Relaxed surfaces of NbZn3 (Pm-3m)

Miller indices refer to the conventional cell with roughly a = 3.9 Å. A slab's termination, or an adsorbate's site, needn't be the most stable one. Unless it was free, the lattice is the bulk crystal's, which may come from another functional.

A (111) slab with NH3 added as an adsorbate (H3NNb4Zn12), relaxed in RPBE with the first 8 atoms held:
20
Lattice="5.6214 0 0 2.8107 4.8682 0 0 0 21.6647" pbc="T T F"
Zn 1.321 0.763 5.939
Zn 4.3 0.763 5.939
Zn 2.811 3.343 5.939
Nb 5.621 3.245 6.518
Nb 2.811 1.623 8.045
Zn 5.621 1.529 8.558
Zn 4.135 4.104 8.558
Zn 7.108 4.104 8.558
Zn 2.811 0.067 10.627
Zn 1.463 2.4 10.627
Zn 4.157 2.4 10.627
Nb 0 0 11.013
Nb 5.62 3.245 12.776
Zn 1.493 0.858 13.097
Zn 4.131 0.864 13.096
Zn 2.804 3.145 13.096
N 5.617 3.244 15.217
H 6.339 2.616 15.572
H 4.711 2.932 15.571
H 5.799 4.184 15.572
